Relaxed surfaces of CoSTe (Pca21)

Miller indices refer to the conventional cell with roughly a = 6.0 Å, b = 6.0 Å, c = 6.0 Å. A slab's termination, or an adsorbate's site, needn't be the most stable one. Unless it was free, the lattice is the bulk crystal's, which may come from another functional.

A (100) slab (8 Co, 8 S and 8 Te atoms, net moment 7.7 μB), relaxed in RPBE:
24
Lattice="5.9901 0 0 0 6.0018 0 0 0 24.7608" pbc="T T F"
Te 3.715 3.769 6.987
S 0.632 5.188 7.191
Co 1.384 3.142 7.895
Co 4.672 5.978 8.025
Te 2.211 0.77 8.406
S 5.263 2.301 8.429
Te 2.228 3.775 10.171
S 5.27 5.284 10.167
Co 4.66 3.067 10.783
Co 1.369 0.066 10.931
Te 3.803 0.78 11.594
S 0.736 2.3 11.596
Te 3.803 3.781 13.167
S 0.736 5.301 13.165
Co 1.369 3.067 13.83
Co 4.66 0.066 13.978
Te 2.228 0.774 14.59
S 5.27 2.283 14.594
S 5.263 5.302 16.332
Te 2.211 3.771 16.355
Co 4.672 2.977 16.736
Co 1.384 0.141 16.866
S 0.632 2.187 17.57
Te 3.715 0.768 17.773

A (100) slab with CO2H added as an adsorbate (1 C, 16 Co, 1 H, 2 O, 16 S and 16 Te atoms, net moment 14.3 μB), relaxed in RPBE with the first 24 atoms held:
52
Lattice="5.9901 6.0018 0 -5.9901 6.0018 0 0 0 24.7608" pbc="T T F"
Te -2.275 3.769 5.737
Te 3.715 3.769 5.737
S 0.632 5.188 5.941
S 0.632 11.19 5.941
Co 1.384 3.142 6.645
Co 1.384 9.144 6.645
Co -1.319 5.978 6.775
Co 4.672 5.978 6.775
S -0.727 2.301 7.179
Te -3.779 6.772 7.156
Te 2.211 6.772 7.156
S -0.727 8.303 7.179
Te -3.762 3.775 8.921
Te 2.228 3.775 8.921
S -0.72 5.284 8.917
S 5.27 5.284 8.917
Co -1.33 3.067 9.533
Co -1.33 9.069 9.533
Co -4.622 6.068 9.681
Co 1.369 6.068 9.681
S 0.736 2.3 10.346
Te -2.187 6.782 10.344
Te 3.803 6.782 10.344
S 0.736 8.302 10.346
Te -2.187 3.782 11.897
S -5.255 5.301 11.908
S 0.734 5.304 11.897
Te -2.18 9.776 11.943
Co 1.374 3.064 12.576
Co 1.366 9.078 12.584
Co -1.329 6.064 12.728
Co 4.662 6.064 12.724
S -0.716 2.279 13.318
Te -3.759 6.778 13.333
Te 2.227 6.777 13.314
S -0.731 8.312 13.41
S -0.738 5.303 15
Te 2.21 3.771 15.114
S 5.256 5.32 15.09
Te 2.203 9.782 15.068
Co -1.327 2.988 15.432
Co 1.371 6.145 15.568
Co -4.606 6.153 15.614
Co -1.327 9.027 15.721
S 0.614 2.206 16.295
S 0.688 8.149 16.324
Te -2.242 6.693 16.524
Te 3.694 6.832 16.466
C -1.607 9.46 17.587
O -0.706 10.345 18.138
O -2.479 8.973 18.308
H -0.958 10.417 19.083

A (100) slab with CO2H added as an adsorbate (1 C, 16 Co, 1 H, 2 O, 16 S and 16 Te atoms, net moment 14.3 μB), relaxed in RPBE with the first 24 atoms held:
52
Lattice="5.9901 6.0018 0 -5.9901 6.0018 0 0 0 24.7608" pbc="T T F"
Te -2.275 3.769 5.737
Te 3.715 3.769 5.737
S 0.632 5.188 5.941
S 0.632 11.19 5.941
Co 1.384 3.142 6.645
Co 1.384 9.144 6.645
Co -1.319 5.978 6.775
Co 4.672 5.978 6.775
S -0.727 2.301 7.179
Te -3.779 6.772 7.156
Te 2.211 6.772 7.156
S -0.727 8.303 7.179
Te -3.762 3.775 8.921
Te 2.228 3.775 8.921
S -0.72 5.284 8.917
S 5.27 5.284 8.917
Co -1.33 3.067 9.533
Co -1.33 9.069 9.533
Co -4.622 6.068 9.681
Co 1.369 6.068 9.681
S 0.736 2.3 10.346
Te -2.187 6.782 10.344
Te 3.803 6.782 10.344
S 0.736 8.302 10.346
Te -2.189 3.783 11.888
S -5.256 5.298 11.901
S 0.73 5.31 11.885
Te -2.188 9.777 11.935
Co 1.366 3.059 12.564
Co 1.36 9.082 12.587
Co -1.328 6.054 12.728
Co 4.663 6.066 12.719
S -0.722 2.275 13.297
Te -3.757 6.766 13.332
Te 2.224 6.782 13.306
S -0.759 8.304 13.462
Te 2.18 3.752 15.043
S -0.76 5.282 14.956
S 5.258 5.346 14.987
Te 2.193 9.768 15.084
Co -1.341 2.967 15.404
Co 1.373 6.122 15.544
Co -4.626 6.153 15.601
Co -1.345 8.978 15.609
S 0.585 2.198 16.255
S 0.659 8.108 16.301
Te 3.709 6.786 16.447
Te -2.254 6.69 16.578
O -1.568 9.767 17.442
C -2.238 9.283 18.423
O -2.882 8.205 18.471
H 3.756 3.919 19.332

A (100) slab with CO2H added as an adsorbate (1 C, 16 Co, 1 H, 2 O, 16 S and 16 Te atoms, net moment 14.5 μB), relaxed in RPBE with the first 24 atoms held:
52
Lattice="5.9901 6.0018 0 -5.9901 6.0018 0 0 0 24.7608" pbc="T T F"
Te -2.275 3.769 5.737
Te 3.715 3.769 5.737
S 0.632 5.188 5.941
S 0.632 11.19 5.941
Co 1.384 3.142 6.645
Co 1.384 9.144 6.645
Co -1.319 5.978 6.775
Co 4.672 5.978 6.775
S -0.727 2.301 7.179
Te -3.779 6.772 7.156
Te 2.211 6.772 7.156
S -0.727 8.303 7.179
Te -3.762 3.775 8.921
Te 2.228 3.775 8.921
S -0.72 5.284 8.917
S 5.27 5.284 8.917
Co -1.33 3.067 9.533
Co -1.33 9.069 9.533
Co -4.622 6.068 9.681
Co 1.369 6.068 9.681
S 0.736 2.3 10.346
Te -2.187 6.782 10.344
Te 3.803 6.782 10.344
S 0.736 8.302 10.346
Te -2.191 3.792 11.885
S -5.248 5.302 11.913
S 0.723 5.293 11.887
Te -2.195 9.764 11.923
Co 1.365 3.048 12.582
Co 1.363 9.065 12.559
Co 4.662 6.055 12.71
Co -1.349 6.072 12.754
S -0.72 2.284 13.308
Te 2.217 6.761 13.279
Te -3.783 6.767 13.419
S -0.737 8.317 13.431
S 5.228 5.351 14.881
S -0.736 5.319 15.039
Te 2.234 9.733 15
Te 2.209 3.749 15.095
Co -1.318 2.99 15.425
Co 1.383 6.12 15.534
Co -1.244 9.085 15.569
Co -4.698 6.023 15.676
S 0.728 8.118 16.23
S 0.611 2.224 16.311
Te 3.696 6.806 16.402
Te -2.247 6.749 16.525
O -1.188 9.867 17.498
O 0.673 11.266 17.579
C -0.285 10.583 18.055
H -0.367 10.614 19.164
